Relaxed surfaces of Fe2P (P-62m)

Miller indices refer to the conventional cell with roughly a = 5.8 Å, c = 3.5 Å. A slab's termination, or an adsorbate's site, needn't be the most stable one. Unless it was free, the lattice is the bulk crystal's, which may come from another functional.

A (11-21) slab (24 Fe and 12 P atoms, net moment 43.5 μB), relaxed in RPBE with the first 18 atoms held:
36
Lattice="6.7899 0 0 -0.765 6.7466 0 0 0 21.9474" pbc="T T F"
Fe 1.105 1.238 9.333
P 2.63 2.945 9.301
Fe 5.414 6.063 9.705
Fe 4.802 3.422 9.842
Fe 2.859 5.157 9.842
Fe 3.661 0.987 10.214
Fe 0.568 3.749 10.214
P 6.025 1.678 10.416
P 0.988 6.176 10.416
P 4.383 4.908 11.531
Fe 2.859 3.201 11.564
Fe 1.142 1.279 11.936
Fe 5.377 0.374 12.073
Fe -0.234 5.385 12.073
Fe 5.414 2.951 12.444
Fe 2.322 5.712 12.444
P 3.507 1.392 12.647
P 0.988 3.641 12.647
P 1.045 1.171 6.929
Fe 5.613 6.286 7.241
Fe 3.144 1.595 7.63
Fe 1.231 3.304 7.63
Fe 3.768 4.22 7.684
Fe 5.706 1.835 8.034
P 6.061 4.243 8.021
Fe 1.18 5.877 8.034
P 3.533 6.501 8.021
P 0.013 0.015 13.94
Fe 4.572 5.119 13.867
Fe 2.826 3.164 14.183
Fe 2.172 0.557 14.262
Fe 0.308 2.221 14.262
Fe 4.735 1.04 14.51
Fe 0.5 4.822 14.51
P 5.215 3.268 14.852
P 2.659 5.55 14.852

A (11-21) slab (24 Fe and 12 P atoms, net moment 43.6 μB), relaxed in RPBE with the first 18 atoms held:
36
Lattice="6.7899 0 0 -0.765 6.7466 0 0 0 21.9474" pbc="T T F"
P 1.045 1.171 5.679
Fe 5.613 6.286 5.991
Fe 3.144 1.595 6.38
Fe 1.231 3.304 6.38
Fe 3.768 4.22 6.434
Fe 5.706 1.835 6.784
P 6.061 4.243 6.771
Fe 1.18 5.877 6.784
P 3.533 6.501 6.771
Fe 1.105 1.238 8.083
P 2.63 2.945 8.051
Fe 5.414 6.063 8.455
Fe 4.802 3.422 8.592
Fe 2.859 5.157 8.592
Fe 3.661 0.987 8.964
Fe 0.568 3.749 8.964
P 6.025 1.678 9.166
P 0.988 6.176 9.166
Fe 2.857 3.199 10.276
P 4.392 4.918 10.315
Fe 1.11 1.243 10.723
Fe 5.456 0.394 10.918
Fe -0.223 5.466 10.918
Fe 5.43 3.009 11.139
Fe 2.378 5.735 11.139
P 3.463 1.364 11.324
P 0.965 3.594 11.324
Fe 4.501 5.04 12.624
Fe 2.075 0.427 12.918
Fe 0.191 2.109 12.918
Fe 2.706 3.03 12.881
P 5.934 6.645 12.927
Fe 4.603 0.945 13.239
Fe 0.42 4.68 13.239
P 5.118 3.165 13.561
P 2.568 5.442 13.561

A (11-21) slab with F added as an adsorbate (1 F, 24 Fe and 12 P atoms, net moment 42.2 μB), relaxed in RPBE with the first 18 atoms held:
37
Lattice="6.7899 0 0 -0.765 6.7466 0 0 0 21.9474" pbc="T T F"
P 5.215 3.268 5.845
P 2.659 5.55 5.845
Fe 4.735 1.04 6.187
Fe 0.5 4.822 6.187
Fe 2.172 0.557 6.435
Fe 0.308 2.221 6.435
Fe 2.826 3.164 6.514
P 0.013 0.015 6.757
Fe 4.572 5.119 6.83
P 3.507 1.392 8.051
P 0.988 3.641 8.051
Fe 5.414 2.951 8.253
Fe 2.322 5.712 8.253
Fe 5.377 0.374 8.625
Fe -0.234 5.385 8.625
Fe 1.142 1.279 8.761
Fe 2.859 3.201 9.133
P 4.383 4.908 9.166
P 6.023 1.661 10.258
P 0.965 6.187 10.269
Fe 0.54 3.724 10.475
Fe 3.667 0.918 10.553
Fe 4.8 3.419 10.86
Fe 2.801 5.1 10.934
Fe 5.332 6.045 11.021
P 2.678 2.846 11.332
Fe 1.114 1.246 11.378
Fe 5.63 1.699 12.549
P 5.943 4.266 12.591
Fe 1.035 5.853 12.63
P 3.412 6.494 12.676
Fe 1.097 3.301 12.91
Fe 3.015 1.573 13.215
Fe 3.543 4.21 13.17
Fe 5.443 6.191 13.526
P 0.859 1.113 13.672
F 3.699 2.855 14.618

A (11-21) slab with F added as an adsorbate (1 F, 24 Fe and 12 P atoms, net moment 43.1 μB), relaxed in RPBE with the first 18 atoms held:
37
Lattice="6.7899 0 0 -0.765 6.7466 0 0 0 21.9474" pbc="T T F"
P 5.215 3.268 5.845
P 2.659 5.55 5.845
Fe 4.735 1.04 6.187
Fe 0.5 4.822 6.187
Fe 2.172 0.557 6.435
Fe 0.308 2.221 6.435
Fe 2.826 3.164 6.514
P 0.013 0.015 6.757
Fe 4.572 5.119 6.83
P 3.507 1.392 8.051
P 0.988 3.641 8.051
Fe 5.414 2.951 8.253
Fe 2.322 5.712 8.253
Fe 5.377 0.374 8.625
Fe -0.234 5.385 8.625
Fe 1.142 1.279 8.761
Fe 2.859 3.201 9.133
P 4.383 4.908 9.166
P 6.038 1.623 10.265
P 0.932 6.183 10.265
Fe 3.653 0.916 10.521
Fe 0.499 3.733 10.521
Fe 4.798 3.38 10.891
Fe 2.818 5.148 10.891
Fe 5.346 5.987 11.118
P 2.596 2.907 11.276
Fe 1.102 1.234 11.374
Fe 5.731 1.829 12.643
Fe 1.172 5.901 12.643
P 6.065 4.277 12.697
P 3.566 6.508 12.697
Fe 3.163 1.61 12.993
Fe 1.244 3.324 12.993
Fe 3.741 4.189 13.002
P 1.025 1.148 13.668
Fe 5.529 6.191 13.765
F 5.222 5.848 15.491

A (11-21) slab with F added as an adsorbate (1 F, 24 Fe and 12 P atoms, net moment 42.2 μB), relaxed in RPBE with the first 18 atoms held:
37
Lattice="6.7899 0 0 -0.765 6.7466 0 0 0 21.9474" pbc="T T F"
P 5.215 3.268 5.845
P 2.659 5.55 5.845
Fe 4.735 1.04 6.187
Fe 0.5 4.822 6.187
Fe 2.172 0.557 6.435
Fe 0.308 2.221 6.435
Fe 2.826 3.164 6.514
P 0.013 0.015 6.757
Fe 4.572 5.119 6.83
P 3.507 1.392 8.051
P 0.988 3.641 8.051
Fe 5.414 2.951 8.253
Fe 2.322 5.712 8.253
Fe 5.377 0.374 8.625
Fe -0.234 5.385 8.625
Fe 1.142 1.279 8.761
Fe 2.859 3.201 9.133
P 4.383 4.908 9.166
P 6.039 1.668 10.276
P 0.977 6.188 10.276
Fe 3.668 0.963 10.538
Fe 0.544 3.753 10.538
Fe 4.797 3.403 10.851
Fe 2.841 5.149 10.851
Fe 5.375 6.019 11.035
P 2.613 2.926 11.338
Fe 1.119 1.253 11.397
Fe 5.598 1.65 12.604
P 5.98 4.121 12.631
Fe 1.009 5.749 12.604
P 3.421 6.406 12.631
Fe 3.663 4.102 13.058
Fe 3.018 1.466 13.181
Fe 1.117 3.163 13.181
Fe 5.408 6.056 13.529
P 0.831 0.93 13.648
F 2.834 3.173 14.624

A (11-21) slab (24 Fe and 12 P atoms, net moment 43.7 μB), relaxed in RPBE with the first 18 atoms held:
36
Lattice="6.7899 0 0 -0.765 6.7466 0 0 0 21.9474" pbc="T T F"
P 5.215 3.268 5.845
P 2.659 5.55 5.845
Fe 4.735 1.04 6.187
Fe 0.5 4.822 6.187
Fe 2.172 0.557 6.435
Fe 0.308 2.221 6.435
Fe 2.826 3.164 6.514
P 0.013 0.015 6.757
Fe 4.572 5.119 6.83
P 3.507 1.392 8.051
P 0.988 3.641 8.051
Fe 5.414 2.951 8.253
Fe 2.322 5.712 8.253
Fe 5.377 0.374 8.625
Fe -0.234 5.385 8.625
Fe 1.142 1.279 8.761
Fe 2.859 3.201 9.133
P 4.383 4.908 9.166
P 6.03 1.634 10.269
P 0.937 6.186 10.268
Fe 3.647 0.897 10.513
Fe 0.494 3.732 10.516
Fe 4.799 3.384 10.905
Fe 2.804 5.137 10.925
Fe 5.336 5.989 11.055
P 2.6 2.873 11.257
Fe 1.069 1.207 11.437
Fe 5.783 1.966 12.718
P 6.115 4.324 12.742
Fe 1.275 5.971 12.718
P 3.587 6.585 12.735
Fe 3.229 1.715 13.004
Fe 1.336 3.426 12.971
Fe 3.822 4.296 12.997
Fe 5.698 6.403 13.448
P 1.136 1.298 13.805
